Relaxed structures from a DFT study of these cases:
- Si vacancy in HfSi2 (Cmcm)
- Hf vacancy in HfSi2 (Cmcm)
- interstitial Si in HfSi2 (Cmcm)
- Si on Hf's site in HfSi2 (Cmcm)
- interstitial Hf in HfSi2 (Cmcm)
- off-center Hf on Si's site in HfSi2 (Cmcm)

They can include metastable forms and reference structures, such as a clean host or a free molecule. Learned potentials proposed many of the starting structures, and made any amorphous part.

A periodic cell (Hf73Si143), relaxed in r2SCAN:
216
Lattice="-10.9708 0 10.9216 -10.9708 0 -10.9216 0 -14.5954 10.9216" pbc="T T T"
Hf -10.983 -1.53 -8.192
Si -10.971 -3.65 -6.375
Si -9.138 -0.814 -6.357
Si -12.799 -0.787 -6.343
Hf -7.319 -1.565 -4.55
Si -10.973 -6.529 -4.55
Si -12.799 -3.651 -4.545
Si -9.145 -3.655 -4.547
Hf -14.627 -1.552 -4.541
Hf -10.972 -1.552 -4.541
Si -10.976 -8.093 -2.732
Hf -12.799 -5.766 -2.728
Hf -9.147 -5.763 -2.727
Si -14.626 -3.662 -2.728
Si -10.973 -3.662 -2.728
Si -7.314 -3.659 -2.726
Si -16.456 -0.777 -2.725
Si -12.799 -0.773 -2.722
Si -9.142 -0.777 -2.725
Si -5.49 -0.785 -2.746
Si -10.889 -10.999 -0.91
Hf -12.799 -8.932 -0.91
Hf -9.144 -8.854 -0.91
Si -14.621 -6.55 -0.91
Si -10.978 -6.55 -0.91
Si -7.31 -6.516 -0.91
Si -16.458 -3.651 -0.91
Si -12.799 -3.654 -0.91
Si -9.14 -3.651 -0.91
Si -5.468 -3.628 -0.91
Hf -14.627 -1.551 -0.91
Hf -10.971 -1.551 -0.91
Hf -18.285 -1.548 -0.91
Hf -7.314 -1.548 -0.91
Hf -3.652 -1.506 -0.91
Si -1.828 -0.514 0.813
Si -9.126 -10.945 0.93
Si -14.622 -8.093 0.912
Si -10.976 -8.093 0.912
Si -7.314 -8.066 0.908
Hf -16.452 -5.763 0.907
Hf -12.799 -5.766 0.908
Hf -9.147 -5.763 0.907
Hf -5.481 -5.746 0.909
Si -18.284 -3.659 0.906
Si -14.626 -3.662 0.907
Si -10.973 -3.662 0.907
Si -7.314 -3.659 0.906
Si -3.649 -3.631 0.906
Si -20.108 -0.785 0.926
Si -16.456 -0.777 0.904
Si -12.799 -0.773 0.901
Si -9.142 -0.777 0.904
Si -5.49 -0.785 0.926
Si -12.799 -10.997 1.008
Hf -10.841 -13.071 1.089
Si -7.305 -10.936 2.735
Hf -16.462 -8.829 2.738
Hf -12.799 -8.849 2.739
Hf -9.137 -8.829 2.738
Hf -5.486 -8.832 2.725
Si -18.285 -6.515 2.729
Si -14.625 -6.529 2.73
Si -10.973 -6.529 2.73
Si -7.313 -6.515 2.729
Si -3.655 -6.513 2.728
Si -16.453 -3.655 2.727
Si -12.799 -3.651 2.724
Si -9.145 -3.655 2.727
Si -20.122 -3.643 2.731
Si -5.477 -3.643 2.731
Si -1.828 -3.635 2.728
Hf -18.28 -1.565 2.73
Hf -14.627 -1.552 2.721
Hf -10.972 -1.552 2.721
Hf -7.319 -1.565 2.73
Hf -3.645 -1.53 2.729
Si -9.089 -13.858 2.783
Si -12.799 -13.839 2.792
Si -14.646 -10.93 2.768
Si -10.952 -10.93 2.768
Si -5.494 -10.941 4.533
Si -3.656 -8.068 4.544
Hf -1.828 -5.751 4.55
Si -3.656 -3.65 4.547
Si -16.46 -0.814 4.537
Si -12.799 -0.787 4.523
Si -9.138 -0.814 4.537
Hf -14.638 -13.055 4.581
Hf -10.961 -13.055 4.581
Hf -7.314 -13.047 4.551
Si -12.799 -10.954 4.577
Si -16.465 -10.941 4.569
Si -9.134 -10.941 4.569
Si -18.285 -8.065 4.551
Si -14.627 -8.068 4.557
Si -10.972 -8.068 4.557
Si -7.314 -8.065 4.551
Hf -20.115 -5.755 4.55
Hf -16.454 -5.755 4.551
Hf -12.799 -5.751 4.552
Hf -9.144 -5.755 4.551
Hf -5.484 -5.755 4.55
Si -18.285 -3.666 4.551
Si -7.314 -3.666 4.551
Si -14.627 -3.65 4.555
Si -10.971 -3.65 4.555
Si -5.489 -0.814 4.565
Si -5.538 -13.858 6.319
Si -3.675 -10.93 6.333
Si -16.464 -13.832 6.378
Si -12.799 -13.82 6.388
Si -9.134 -13.832 6.378
Si -18.276 -10.936 6.366
Si -14.629 -10.936 6.382
Si -10.969 -10.936 6.382
Si -7.323 -10.936 6.366
Hf -20.108 -8.829 6.363
Hf -16.456 -8.832 6.377
Hf -12.799 -8.835 6.379
Hf -9.142 -8.832 6.377
Hf -5.491 -8.829 6.363
Hf -1.828 -8.849 6.362
Si -18.284 -6.515 6.372
Si -14.625 -6.513 6.373
Si -10.973 -6.513 6.373
Si -7.315 -6.515 6.372
Si -3.654 -6.529 6.372
Si -5.483 -3.655 6.375
Si -16.447 -3.643 6.371
Si -12.799 -3.635 6.373
Si -9.151 -3.643 6.371
Hf -7.309 -1.565 6.371
Hf -14.616 -1.53 6.372
Hf -10.983 -1.53 6.372
Hf -3.787 -13.071 8.013
Si -1.828 -10.997 8.093
Hf -18.287 -13.056 8.194
Hf -14.634 -13.052 8.194
Hf -10.965 -13.052 8.194
Hf -7.311 -13.056 8.194
Si -20.096 -10.945 8.171
Si -16.458 -10.948 8.195
Si -12.799 -10.949 8.197
Si -9.141 -10.948 8.195
Si -5.502 -10.945 8.171
Si -18.285 -8.066 8.194
Si -14.627 -8.061 8.194
Si -10.972 -8.061 8.194
Si -7.314 -8.066 8.194
Si -3.652 -8.093 8.189
Hf -5.481 -5.763 8.194
Hf -16.452 -5.746 8.192
Hf -12.799 -5.743 8.193
Hf -9.146 -5.746 8.192
Si -7.314 -3.659 8.195
Si -14.62 -3.631 8.195
Si -10.979 -3.631 8.195
Si -9.138 -0.785 8.176
Si -12.799 -0.514 8.289
Si -20.139 -13.846 10.012
Si -16.46 -13.821 10.012
Si -12.799 -13.815 10.012
Si -9.139 -13.821 10.012
Si -5.459 -13.846 10.012
Hf -1.828 -13.004 10.012
Si -3.738 -10.999 10.012
Si -18.276 -10.942 10.012
Si -14.628 -10.938 10.012
Si -10.971 -10.938 10.012
Si -7.323 -10.942 10.012
Hf -5.483 -8.854 10.012
Hf -16.455 -8.836 10.012
Hf -12.799 -8.836 10.012
Hf -9.144 -8.836 10.012
Si -14.625 -6.509 10.012
Si -10.973 -6.509 10.012
Si -7.318 -6.516 10.012
Si -12.799 -3.614 10.012
Si -9.159 -3.628 10.012
Hf -10.976 -1.506 10.012
Hf -18.287 -13.056 11.829
Hf -14.634 -13.052 11.829
Hf -10.965 -13.052 11.829
Hf -7.311 -13.056 11.829
Si -16.458 -10.948 11.828
Si -12.799 -10.949 11.826
Si -9.141 -10.948 11.828
Si -14.627 -8.061 11.829
Si -10.972 -8.061 11.829
Si -7.314 -8.066 11.829
Hf -12.799 -5.743 11.83
Hf -9.146 -5.746 11.831
Si -10.979 -3.631 11.828
Si -5.502 -10.945 11.852
Hf -3.787 -13.071 12.01
Si -16.464 -13.832 13.645
Si -12.799 -13.82 13.635
Si -9.134 -13.832 13.645
Si -14.629 -10.936 13.641
Si -10.969 -10.936 13.641
Hf -12.799 -8.835 13.644
Hf -9.142 -8.832 13.646
Si -10.973 -6.513 13.65
Si -5.538 -13.858 13.704
Si -7.323 -10.936 13.657
Hf -14.638 -13.055 15.442
Hf -10.961 -13.055 15.442
Si -12.799 -10.954 15.446
Hf -7.314 -13.047 15.472
Si -9.134 -10.941 15.454
Si -10.972 -8.068 15.466
Si -9.089 -13.858 17.24
Si -12.799 -13.839 17.231
Si -10.952 -10.93 17.255
Hf -10.841 -13.071 18.934

A periodic cell (Hf71Si145), relaxed in r2SCAN:
216
Lattice="-10.9708 0 10.9216 -10.9708 0 -10.9216 0 -14.5954 10.9216" pbc="T T T"
Hf -10.972 -1.544 -8.193
Si -10.972 -3.653 -6.374
Si -12.801 -0.778 -6.374
Si -9.144 -0.775 -6.377
Si -10.971 -6.521 -4.553
Si -12.8 -3.646 -4.552
Si -9.143 -3.647 -4.553
Hf -14.628 -1.545 -4.551
Hf -10.973 -1.546 -4.552
Hf -7.328 -1.556 -4.545
Si -10.967 -8.071 -2.73
Hf -12.8 -5.752 -2.73
Hf -9.145 -5.76 -2.73
Si -14.628 -3.653 -2.73
Si -10.972 -3.655 -2.73
Si -7.323 -3.663 -2.73
Si -16.456 -0.774 -2.73
Si -12.799 -0.774 -2.73
Si -9.147 -0.784 -2.73
Si -5.476 -0.782 -2.73
Si -10.965 -10.946 -0.904
Hf -12.795 -8.828 -0.904
Hf -9.141 -8.84 -0.908
Si -14.628 -6.516 -0.908
Si -10.971 -6.521 -0.908
Si -7.316 -6.522 -0.91
Si -16.456 -3.646 -0.909
Si -12.8 -3.646 -0.909
Si -9.143 -3.647 -0.908
Si -5.492 -3.649 -0.914
Hf -7.328 -1.556 -0.916
Hf -3.657 -1.562 -0.897
Hf -18.283 -1.546 -0.909
Hf -14.628 -1.545 -0.91
Hf -10.973 -1.546 -0.909
Hf -10.984 -13.061 0.896
Si -9.144 -10.954 0.911
Si -12.791 -10.947 0.92
Si -14.628 -8.068 0.915
Si -10.968 -8.072 0.913
Si -7.315 -8.071 0.909
Hf -16.456 -5.751 0.912
Hf -12.799 -5.751 0.912
Hf -9.144 -5.755 0.912
Hf -5.487 -5.756 0.91
Si -18.284 -3.653 0.913
Si -10.972 -3.653 0.913
Si -7.315 -3.653 0.909
Si -3.657 -3.654 0.902
Si -14.628 -3.649 0.917
Si -20.111 -0.775 0.916
Si -16.454 -0.778 0.913
Si -12.801 -0.778 0.913
Si -9.144 -0.775 0.916
Si -5.499 -0.736 0.885
Si -1.815 -0.736 0.885
Si -12.793 -13.828 2.731
Si -9.142 -13.806 2.73
Si -14.628 -10.934 2.734
Si -10.968 -10.945 2.731
Si -7.317 -10.945 2.73
Hf -16.459 -8.837 2.736
Hf -12.796 -8.837 2.736
Hf -9.142 -8.843 2.73
Hf -5.488 -8.837 2.725
Si -18.285 -6.521 2.732
Si -14.628 -6.518 2.733
Si -10.97 -6.521 2.732
Si -7.314 -6.521 2.729
Si -3.657 -6.518 2.727
Si -20.113 -3.646 2.73
Si -16.454 -3.642 2.736
Si -12.801 -3.642 2.736
Si -9.142 -3.646 2.73
Si -5.483 -3.642 2.725
Si -1.831 -3.642 2.725
Hf -18.283 -1.544 2.733
Hf -14.628 -1.536 2.745
Hf -10.972 -1.544 2.733
Hf -7.312 -1.544 2.728
Hf -3.657 -1.536 2.715
Hf -14.628 -13.051 4.545
Si -5.494 -10.947 4.54
Si -7.316 -8.072 4.547
Si -3.657 -8.068 4.546
Hf -20.114 -5.755 4.549
Hf -9.141 -5.755 4.549
Hf -5.486 -5.751 4.549
Hf -1.828 -5.751 4.549
Si -7.313 -3.653 4.548
Si -3.657 -3.649 4.544
Si -9.141 -0.775 4.544
Si -5.483 -0.778 4.548
Hf -10.969 -13.053 4.555
Hf -7.3 -13.061 4.565
Si -16.458 -10.95 4.553
Si -12.798 -10.95 4.553
Si -9.141 -10.954 4.55
Si -18.286 -8.071 4.552
Si -14.628 -8.07 4.553
Si -10.969 -8.071 4.552
Hf -16.458 -5.756 4.551
Hf -12.798 -5.756 4.551
Si -18.286 -3.653 4.552
Si -14.628 -3.654 4.559
Si -10.97 -3.653 4.552
Si -16.469 -0.736 4.576
Si -12.786 -0.736 4.576
Si -3.657 -10.895 6.311
Si -16.455 -13.822 6.37
Si -12.8 -13.822 6.37
Si -9.136 -13.83 6.371
Si -5.372 -13.797 6.446
Si -18.285 -10.943 6.372
Si -14.628 -10.942 6.371
Si -10.97 -10.943 6.372
Si -7.32 -10.946 6.365
Hf -20.112 -8.84 6.369
Hf -16.457 -8.842 6.372
Hf -12.798 -8.842 6.372
Hf -9.143 -8.84 6.369
Hf -5.489 -8.828 6.365
Hf -1.824 -8.828 6.365
Si -18.287 -6.522 6.371
Si -14.628 -6.52 6.372
Si -10.969 -6.522 6.371
Si -7.314 -6.521 6.369
Si -3.657 -6.516 6.369
Si -16.463 -3.649 6.375
Si -12.793 -3.649 6.375
Si -9.141 -3.647 6.369
Si -5.485 -3.646 6.37
Hf -14.628 -1.562 6.358
Hf -10.957 -1.556 6.377
Hf -7.312 -1.546 6.37
Hf -18.291 -13.053 8.191
Hf -14.628 -13.052 8.191
Hf -10.964 -13.053 8.191
Hf -7.32 -13.057 8.191
Si -3.657 -12.506 8.191
Si -16.457 -10.952 8.191
Si -12.798 -10.952 8.191
Si -20.119 -10.95 8.191
Si -9.136 -10.95 8.191
Si -5.535 -10.913 8.191
Si -1.779 -10.913 8.191
Si -18.286 -8.072 8.191
Si -14.628 -8.072 8.191
Si -10.969 -8.072 8.191
Si -7.317 -8.071 8.191
Si -3.657 -8.065 8.191
Hf -16.458 -5.761 8.191
Hf -12.798 -5.761 8.191
Hf -9.139 -5.76 8.191
Hf -5.485 -5.752 8.191
Si -14.628 -3.662 8.191
Si -10.962 -3.663 8.191
Si -7.313 -3.655 8.191
Si -12.809 -0.782 8.191
Si -9.138 -0.784 8.191
Si -5.372 -13.797 9.936
Si -1.942 -13.797 9.936
Si -20.119 -13.83 10.012
Si -16.455 -13.822 10.013
Si -12.8 -13.822 10.013
Si -9.136 -13.83 10.012
Si -18.285 -10.943 10.011
Si -14.628 -10.942 10.012
Si -10.97 -10.943 10.011
Si -7.32 -10.946 10.018
Hf -16.457 -8.842 10.011
Hf -12.798 -8.842 10.011
Hf -9.143 -8.84 10.014
Hf -5.489 -8.828 10.018
Si -14.628 -6.52 10.011
Si -10.969 -6.522 10.011
Si -7.314 -6.521 10.014
Si -12.793 -3.649 10.008
Si -9.141 -3.647 10.014
Hf -10.957 -1.556 10.006
Si -3.657 -10.895 10.072
Hf -18.286 -13.053 11.827
Hf -14.628 -13.051 11.837
Hf -10.969 -13.053 11.827
Hf -7.3 -13.061 11.818
Si -16.458 -10.95 11.829
Si -12.798 -10.95 11.829
Si -9.141 -10.954 11.832
Si -5.494 -10.947 11.842
Si -14.628 -8.07 11.83
Si -10.969 -8.071 11.831
Si -7.316 -8.072 11.835
Hf -12.798 -5.756 11.831
Hf -9.141 -5.755 11.834
Si -10.97 -3.653 11.831
Hf -3.657 -13.044 11.85
Si -14.628 -10.934 13.648
Hf -12.796 -8.837 13.647
Si -16.462 -13.828 13.651
Si -12.793 -13.828 13.651
Si -9.142 -13.806 13.652
Si -5.491 -13.828 13.653
Si -10.968 -10.945 13.651
Si -7.317 -10.945 13.653
Hf -9.142 -8.843 13.652
Si -10.97 -6.521 13.651
Hf -10.984 -13.061 15.486
Hf -7.315 -13.053 15.477
Hf -14.628 -13.044 15.454
Si -9.144 -10.954 15.472
Si -12.791 -10.947 15.462
Si -10.968 -8.072 15.469
Si -9.149 -13.83 17.292
Si -10.965 -10.946 17.286
Si -12.913 -13.797 17.368
Hf -10.965 -13.057 19.113
